Relaxed structures: amorphous Ti62Zr24Al7Si7 oxide

A learned potential made each cell by melting and quenching, and DFT then relaxed it at 0 K.

A cell of the glass, with its volume free (Al2O65Si2Ti21Zr8), relaxed in r2SCAN+rVV10:
98
Lattice="10.4808 0 0 0 10.4808 0 0 0 10.4808" pbc="T T T"
O 5.022 7.109 0.244
O 3.488 9.243 0.213
O 1.95 3.908 0.251
O 8.552 8.155 0.328
O 1.644 0.617 0.718
Ti 8.933 6.485 0.715
O 10.055 2.977 0.777
O 7.33 5.56 0.807
Ti 8.516 1.849 0.99
O 0.272 5.757 1.018
O 7.577 0.055 1.096
O 3.865 2.011 1.185
Ti 3.511 3.767 1.335
Ti 3.941 0.164 1.422
O 0.647 8.761 1.371
O 4.886 5.096 1.583
O 7.405 2.905 1.812
Si 4.541 6.735 1.789
Zr 8.955 9.23 1.974
O 9.665 0.704 2.078
O 2.994 7.031 2.121
Zr 0.586 4.105 2.274
Ti 0.979 0.402 2.412
O 5.325 10.276 2.483
O 9.297 7.161 2.613
Zr 6.869 4.581 2.74
O 2.564 3.983 2.772
O 5.618 7.119 2.92
O 2.768 10.396 2.984
Zr 1.237 7.546 3.126
O 9.136 4.349 3.222
O 0.896 2.067 3.383
O 0.713 5.658 3.607
O 0.191 9.462 3.578
O 7.901 9.267 3.71
O 5.526 3.732 3.789
Ti 6.43 0.023 3.976
O 7.453 1.504 3.99
O 7.472 5.895 4.245
Ti 9.334 5.869 4.307
O 2.522 8.195 4.631
Ti 6.169 7.283 4.751
O 4.977 1.15 4.866
O 5.409 9.057 4.921
Zr 3.606 10.084 4.948
Si 0.764 1.891 5.013
O 10.389 7.445 5.053
O 9.884 0.971 5.271
Al 5.309 2.875 5.274
Zr 9.414 9.232 5.295
O 2.058 1.096 5.565
Ti 8.108 1.592 5.717
O 0.589 3.339 5.667
O 2.138 5.718 5.802
O 5.082 6.411 5.766
O 7.716 7.8 5.911
O 7.524 10.381 5.999
O 6.888 2.952 6.178
O 4.226 3.803 6.304
O 9.415 5.401 6.27
Ti 1.722 7.627 6.289
O 0.956 9.382 6.373
Ti 0.82 4.749 6.815
Ti 3.766 5.409 6.834
O 3.545 10.15 6.958
Ti 1.922 0.202 7.406
O 3.123 7.57 7.398
O 9.26 8.801 7.445
Ti 7.046 8.744 7.542
O 8.553 1.744 7.597
O 0.593 6.655 7.623
Ti 9.095 6.817 7.587
O 0.414 1.361 7.77
O 5.464 1.937 8.047
O 2.402 4.865 8.073
Ti 7.088 2.794 8.172
O 5.364 8.765 8.307
Ti 9.54 0.144 8.36
O 7.444 7.183 8.356
O 0.24 3.933 8.522
O 4.781 6.027 8.527
O 7.642 10.061 8.746
O 7.02 4.509 8.774
O 2.67 1.604 8.853
O 1 9.697 8.86
Ti 4.126 7.709 9.058
Ti 4.353 2.009 9.433
O 9.52 6.176 9.371
Zr 0.798 2.294 9.629
Zr 1.074 5.646 9.571
O 2.208 7.33 9.81
O 7.346 2 9.885
Ti 5.834 5.267 9.921
O 9.713 0.848 9.954
O 4.703 3.782 9.978
Al 6.782 0.3 10.062
O 5.081 0.49 10.224
Ti 1.702 9.08 10.4

A cell of the glass, with its volume free (Al2O67Si3Ti21Zr8), relaxed in r2SCAN+rVV10:
101
Lattice="10.5403 0 0 0 10.5403 0 0 0 10.5403" pbc="T T T"
O 9.385 2.092 0.308
Zr 4.916 8.602 0.278
Zr 7.636 10.533 0.465
O 4.467 4.143 0.563
O 5.45 1.712 0.743
O 5.324 6.653 0.826
O 1.289 1.062 1.246
Zr 7.329 5.864 1.178
O 0.727 8.887 1.242
O 2.913 5.86 1.25
Si 10.233 4.721 1.421
Ti 1.674 7.134 1.474
O 5.965 9.795 1.532
Ti 2.486 10.359 1.694
Ti 10.179 1.475 1.819
O 8.688 4.58 1.788
O 9.367 10.355 1.781
O 0.128 6.209 1.891
O 8.258 7.558 1.911
O 3.252 8.46 1.885
O 7.39 1.302 2.247
Al 5.586 0.836 2.338
O 0.487 3.567 2.259
Ti 4.43 5.17 2.332
O 3.803 0.855 2.626
O 6.252 4.961 2.825
Zr 9.678 8.518 2.84
O 1.83 10.07 3.422
O 3.641 4.116 3.488
O 1.219 7.613 3.486
O 9.691 1.887 3.583
O 4.025 6.637 3.613
Ti 2.956 8.312 3.841
Ti 7.945 1.226 4.042
O 6.072 0.441 4.098
O 8.592 9.811 4.128
Al 2.944 0.812 4.232
Ti 0.474 3.308 4.198
O 1.698 2.097 4.339
Ti 7.206 4.649 4.676
O 9.151 4.746 4.706
O 3.765 9.713 4.743
O 7.368 2.742 4.814
O 1.365 5.018 4.941
O 6.751 6.46 4.94
O 9.597 7.916 4.939
Zr 3.542 5.256 5.15
O 4.035 1.517 5.486
O 5.325 4.147 5.518
O 2.614 7.491 5.535
Zr 0.661 6.856 5.553
Ti 5.284 10.421 5.622
Si 9.114 9.47 5.709
O 10.231 2.784 5.903
O 8.549 0.619 6.028
O 6.062 8.809 5.999
O 0.176 9.913 5.975
Si 6.174 7.218 6.223
Ti 0.168 1.099 6.624
Ti 4.818 2.764 6.649
Ti 9.409 4.392 6.582
O 7.59 4.706 6.611
O 4.629 6.684 6.555
O 3.204 3.853 6.704
O 5.914 1.044 6.914
O 10.004 6.05 7.031
O 1.833 1.472 7.176
O 8.515 8.894 7.158
Ti 3.364 7.812 7.462
O 3.624 9.604 7.5
O 6.933 6.891 7.629
O 1.667 6.979 7.583
Zr 7.719 1.718 7.671
O 0.563 4.102 7.926
O 6.21 3.166 8.019
O 9.807 1.353 8.204
Ti 2.298 3.393 8.268
O 8.704 3.579 8.326
Ti 7.011 4.99 8.531
O 3.927 2.288 8.671
Ti 8.066 8.046 8.741
Zr 2.781 0.445 8.763
O 5.18 5.205 8.805
Ti 0.615 5.95 8.778
O 1.163 9.826 8.941
O 9.874 7.341 9.027
O 2.469 4.997 9.178
O 3.889 7.514 9.238
O 7.222 1.125 9.435
Ti 10.205 2.851 9.404
O 1.434 2.255 9.515
O 6.595 8.903 9.723
O 7.775 6.318 9.751
O 9.011 9.409 9.928
Ti 5.509 2.932 10.047
Ti 3.979 5.671 10.039
Ti 0.214 8.747 9.962
O 1.365 7.133 10.177
O 6.93 4.086 10.305
O 10.48 4.628 10.329
O 3.505 10.178 10.517

A cell of the glass, with its volume free (Al2O65Si2Ti21Zr8), relaxed in r2SCAN+rVV10:
98
Lattice="10.4481 0 0 0 10.4481 0 0 0 10.4481" pbc="T T T"
O 1.501 4.847 0.304
Ti 4.106 7.916 0.478
O 7.746 3.643 0.66
O 4.075 3.743 0.671
O 7.887 10.312 0.693
O 9.21 5.72 0.833
Ti 5.724 4.472 0.922
Si 8.329 8.796 0.852
Zr 1.241 9.163 0.906
Zr 7.064 1.642 1.141
O 0.606 0.668 1.256
O 4.948 1.125 1.292
Ti 9.438 3.8 1.387
Ti 2.322 3.815 1.542
O 9.807 8.49 1.475
O 5.088 6.064 1.64
O 2.491 7.495 1.553
O 5.138 8.637 1.788
O 7.597 7.764 1.914
O 0.706 3.058 2.06
O 8.775 2.134 2.306
O 6.034 3.348 2.378
Ti 9.18 6.632 2.707
Ti 5.963 7.32 2.68
Al 1.156 1.389 2.848
O 2.863 2.04 2.784
O 2.529 5.134 2.795
Si 2.176 6.696 2.95
O 6.705 0.854 3.05
Ti 4.604 1.516 3.124
O 9.517 4.796 3.124
O 1.407 9.921 3.128
O 0.585 7.053 3.169
O 7.107 5.765 3.504
Ti 8.22 1.248 3.923
O 9.213 10.225 3.98
O 4.504 0.027 4.065
Ti 6.566 3.995 4.155
O 2.919 7.453 4.16
O 8.877 7.54 4.262
O 0.377 2.074 4.407
O 5.798 7.894 4.414
Zr 0.211 8.95 4.383
O 5.082 2.795 4.549
O 8.052 3.081 4.63
Ti 9.969 3.928 4.78
Ti 5.782 9.707 5.187
O 0.848 4.948 5.334
O 7.154 0.631 5.555
O 3.465 5.152 5.62
Zr 7.24 6.661 5.575
O 6.149 4.876 5.695
O 8.958 5.432 5.861
O 0.818 7.656 6.003
Zr 3.005 7.008 6.116
O 0.762 10.253 6.09
O 7.22 8.606 6.226
Ti 0.973 1.669 6.254
O 2.627 2.303 6.282
Zr 4.262 3.538 6.262
O 9.901 2.952 6.476
O 4.744 9.778 6.566
Ti 0.078 6.015 6.712
O 4.823 7.052 6.955
O 5.997 2.343 7.218
Ti 7.309 0.934 7.393
O 1.894 5.991 7.563
O 2.628 8.786 7.715
O 8.974 9.978 7.668
O 9.523 7.405 7.787
Zr 0.525 8.993 7.846
O 7.121 6.748 7.866
Ti 7.724 8.688 8.001
O 4.91 4.48 8.063
O 0.637 1.826 8.157
O 8.085 4.363 8.179
Ti 9.63 3.185 8.311
Ti 4.19 9.619 8.401
O 6.523 10.103 8.381
Ti 6.489 3.523 8.541
O 10.334 5.058 8.517
O 8.153 2.015 8.596
Ti 5.25 6.391 8.552
O 4.061 0.838 8.906
Zr 8.586 6.037 9.314
Ti 1.771 6.06 9.424
O 5.221 8.179 9.378
O 0.711 10.099 9.535
O 3.606 6.364 9.676
O 0.902 7.601 9.713
O 6.47 5.402 9.842
O 8.152 8.061 9.862
Ti 0.842 1.502 10.044
O 5.871 2.585 10.003
O 10.043 2.909 10.179
Al 4.179 1.935 10.338
O 2.418 2.187 10.446
O 3.139 9.326 10.404

A cell of the glass, with its volume free (Al4O66Si2Ti20Zr8), relaxed in r2SCAN+rVV10:
100
Lattice="10.543 0 0 0 10.543 0 0 0 10.543" pbc="T T T"
O 10.224 5.728 0.013
O 3.302 2.218 0.244
Al 1.169 6.672 0.422
O 5.933 3.413 0.478
O 1.064 8.572 0.523
O 0.961 2.921 0.565
O 2.532 5.606 0.819
O 6.247 8.897 1.031
O 3.509 9.708 0.983
Si 3.88 6.362 1.297
O 7.872 6.562 1.254
Zr 9.841 2.051 1.443
Zr 4.378 0.984 1.583
O 6.437 1.28 1.83
O 5.105 5.443 1.816
Ti 9.36 5.723 1.882
O 10.5 0.172 2.012
Ti 2.244 3.104 2.007
Si 5.533 3.903 1.993
O 9.189 3.933 2.004
O 0.288 6.918 2.086
Ti 0.146 8.848 2.097
Ti 7.21 7.971 2.166
O 4.215 3.032 2.406
O 3.52 7.331 2.523
Al 3.2 8.987 2.535
O 2.483 1.31 2.578
O 8.848 8.69 2.882
O 0.553 2.711 3.111
O 6.638 3.61 3.14
O 2.178 4.623 3.089
O 8.742 1.737 3.214
O 1.571 9.174 3.289
O 4.385 10.046 3.265
O 6.314 7.423 3.643
Ti 6.907 1.773 3.653
O 9.205 5.671 3.742
Zr 0.968 0.859 3.925
O 6.916 10.243 4.095
Zr 9.316 3.573 4.24
O 5.209 1.447 4.658
Ti 2.291 5.219 4.739
Ti 8.426 9.33 4.776
O 4.024 5.72 4.85
Ti 5.214 10.078 4.905
O 9.97 10.246 4.884
O 1.297 6.947 4.982
Ti 5.314 6.956 5.08
O 3.769 8.461 5.189
O 2.174 0.074 5.277
O 7.714 2.486 5.277
O 2.708 3.018 5.258
O 0.519 4.438 5.251
Ti 1.997 8.763 5.332
Zr 9.939 6.261 5.63
O 0.108 2.044 5.653
O 8.789 7.913 5.806
O 8.673 4.652 5.964
Ti 4.062 2.076 6.134
O 5.875 8.524 6.102
O 6.382 5.942 6.234
O 7.926 10.313 6.478
O 4.475 0.127 6.643
Ti 9.419 0.892 6.581
O 5.216 3.288 6.582
Ti 1.404 3.244 6.667
O 2.214 4.966 6.933
Zr 7.21 3.716 7.003
O 1.965 8.721 7.124
Ti 4.154 8.99 7.398
O 4.132 6.952 7.55
O 2.709 2.157 7.63
O 8.675 2.229 7.61
O 10.354 6.199 7.573
O 10.138 10.313 7.777
Ti 6.051 6.719 7.87
Zr 8.211 9.218 8.255
O 0.556 3.145 8.441
Ti 2.911 5.812 8.392
O 7.751 7.19 8.443
O 6.01 5.124 8.62
O 5.747 8.707 8.581
O 8.516 4.582 8.684
O 6.296 2.489 8.772
Al 9.407 3.107 8.948
Ti 9.342 6.267 8.988
Zr 1.129 9.181 8.982
O 3.369 9.361 8.997
O 3.57 4.325 9.199
O 1.756 6.965 9.244
O 9.792 8.274 9.216
Al 5.227 3.779 9.443
Ti 2.005 2.178 9.501
O 1.324 0.569 9.629
O 7.731 10.53 9.597
Ti 6.809 1.441 10.224
O 5.244 0.473 10.275
O 8.741 2.261 10.341
Ti 4.824 9.026 10.283
O 4.413 7.214 10.535

A cell of the glass, with its volume free (Al2O67Si3Ti21Zr8), relaxed in r2SCAN+rVV10:
101
Lattice="10.4305 0 0 0 10.4305 0 0 0 10.4305" pbc="T T T"
O 10.229 9.423 0.185
Ti 9.637 4.314 0.268
O 3.078 5.141 0.332
O 5.638 5.34 0.383
O 3.928 7.533 0.504
O 2.674 9.814 0.486
O 6.805 2.477 0.624
O 1.021 3.547 0.908
Ti 0.973 10.365 1.043
O 4.948 0.686 1.157
Ti 1.664 6.212 1.182
Ti 5.016 9.125 1.238
Ti 3.033 3.614 1.314
O 10.255 5.837 1.358
O 7.659 5.873 1.492
Si 5.8 1.903 1.802
O 1.648 7.741 1.949
O 9.117 3.67 1.958
O 6.702 9.141 1.96
O 10.331 1.145 2.135
O 4.908 3.287 2.139
Ti 6.1 4.907 2.122
Ti 0.301 2.881 2.476
O 2.28 2.344 2.68
O 2.278 5.158 2.672
O 4.178 8.936 2.76
O 1.482 9.987 2.966
O 6.729 1.67 3.1
Zr 8.991 5.716 3.118
Al 2.544 8.577 3.224
O 5.115 5.743 3.325
Si 7.474 8.887 3.341
O 8.916 9.661 3.319
O 7.873 7.32 3.522
O 7.343 4.477 3.647
Ti 10.327 0.106 3.895
O 4.132 1.057 4.038
O 0.356 3.89 4.048
Si 2.825 1.998 4.174
O 0.012 6.464 4.527
O 2.632 7.345 4.467
O 9.465 1.678 4.592
O 6.561 9.403 4.623
Zr 7.575 2.603 4.669
Zr 1.949 5.385 4.659
O 3.186 3.412 4.903
O 1.519 1.48 5.078
Ti 5.599 5.504 5.118
O 0.528 9.398 5.302
O 5.305 7.351 5.384
Ti 4.938 0.206 5.46
Al 0.061 2.879 5.653
O 8.697 8.309 5.683
O 3.209 9.692 5.666
O 6.628 1.261 5.908
O 6.235 3.801 5.906
O 3.852 5.464 5.921
O 8.919 3.717 5.983
O 7.236 6.177 5.996
Ti 10.265 7.638 6.017
Ti 6.934 8.134 6.121
Zr 3.599 7.785 6.322
O 1.264 4.12 6.389
O 4.253 1.576 6.558
O 1.646 6.956 6.731
Zr 1.398 0.042 6.816
Ti 3.081 3.501 6.909
O 5.415 9.296 6.967
O 0.005 1.681 7.24
Ti 5.845 2.364 7.264
O 9.748 6.203 7.314
Zr 8.058 4.923 7.402
O 10.412 9.086 7.732
O 7.586 8.533 7.84
O 2.348 2.094 7.987
O 4.696 3.69 7.976
O 7.457 2.941 8.127
Ti 1.069 5.825 8.132
O 2.669 4.88 8.193
O 3.911 7.24 8.303
O 2.557 9.736 8.257
O 6.402 5.87 8.459
Ti 6.263 9.536 8.736
O 5.774 1.123 8.753
Ti 0.552 2.395 8.861
O 0.32 4.244 8.999
Zr 4.473 5.421 9.129
Ti 9.205 8.92 9.111
O 7.923 10.411 9.424
Zr 3.462 0.854 9.566
Ti 7.623 1.822 9.597
O 8.379 4.886 9.554
O 1.493 6.925 9.609
Ti 2.978 8.257 9.649
O 4.601 9.541 9.614
O 8.895 7.314 9.75
O 9.373 2.362 9.937
O 1.323 1.195 10.053
Ti 7.24 6.477 10.138
O 6.41 8.127 10.078
O 3.605 2.673 10.38

A cell of the glass, with its volume free (Al2O65Si2Ti21Zr8), relaxed in r2SCAN+rVV10:
98
Lattice="10.4073 0 0 0 10.4073 0 0 0 10.4073" pbc="T T T"
Si 7.55 8.725 0.026
Ti 5.931 1.08 0.072
O 4.744 2.794 0.092
O 1.874 10.198 0.283
O 9.183 8.785 0.371
O 4.354 0.079 0.503
Ti 9.02 5.014 0.701
Ti 3.261 6.128 0.749
Ti 0.04 7.346 0.928
Zr 2.826 1.536 0.963
Zr 10.365 0.041 1.106
O 7.108 4.595 1.219
O 6.64 8.997 1.346
O 6.888 1.666 1.421
O 8.98 6.549 1.668
O 3.331 8.031 1.685
O 1.591 6.216 1.814
O 2.434 3.542 1.898
O 10.025 4.113 1.915
O 4.385 5.158 1.932
O 1.001 1.483 2.104
O 0.656 8.651 2.103
O 4.144 1.705 2.538
Ti 6.169 5.287 2.644
O 6.066 7.01 2.724
Ti 1.256 4.694 2.811
Si 6.29 8.587 2.88
O 9.398 0.206 3.01
Al 6.984 2.254 3.043
Ti 3.853 3.489 3.144
Ti 2.225 8.371 3.138
O 5.744 3.536 3.365
O 2.505 10.058 3.427
O 5.005 9.212 3.584
Ti 0.002 1.673 3.719
O 8.595 2.674 3.673
O 7.614 8.856 3.732
O 0.026 5.878 3.87
O 6.359 1.029 4.091
O 2.775 4.79 4.122
O 7.48 5.212 4.123
Zr 4.166 0.501 4.244
Ti 9.189 4.456 4.157
O 0.614 3.443 4.265
O 3.127 2.416 4.588
Ti 8.976 9.54 4.629
O 2.475 7.317 4.684
O 0.392 8.881 4.855
O 0.67 0.918 5.118
O 5.159 5.805 5.308
Zr 0.249 6.933 5.648
Ti 2.142 3.47 5.726
Ti 3.425 6.035 5.723
O 8.751 7.779 5.667
O 8.442 0.394 5.829
Al 6.657 4.974 5.75
Ti 6.725 1.484 5.857
O 9.253 4.573 5.892
O 4.883 1.228 5.998
O 6.79 3.246 6.083
O 3.1 10.046 6.246
O 1.546 5.409 6.356
Ti 1.299 9.829 6.395
O 3.651 4.125 6.643
O 6.295 8.121 7.095
O 1.936 2.493 7.243
O 7.268 5.723 7.244
O 1.204 8.083 7.156
O 6.557 0.405 7.43
Ti 8.041 7.584 7.351
Ti 4.664 0.031 7.488
O 3.514 6.669 7.468
O 9.78 6.36 7.621
O 0.471 0.426 7.71
O 9.21 2.5 7.69
Ti 9.097 4.45 7.781
O 8.878 9.019 8.076
Zr 8.517 0.527 8.215
O 0.395 4.179 8.438
Zr 5.337 6.902 8.362
O 4.227 1.365 8.53
Ti 0.537 2.193 8.523
Zr 1.356 6.279 8.455
Zr 3.555 3.353 8.593
O 4.236 9.006 8.687
O 5.319 4.716 8.812
O 6.872 2.209 9.23
O 8.187 4.433 9.45
O 7.168 7.442 9.527
O 2.752 5.091 9.653
O 2.005 2.461 9.758
O 7.217 10.184 9.755
O 9.803 1.165 9.898
Ti 6.396 3.787 9.936
O 1.826 7.626 9.991
O 10.335 5.942 10.119
O 4.48 7.133 10.239
Ti 3.344 8.914 10.349
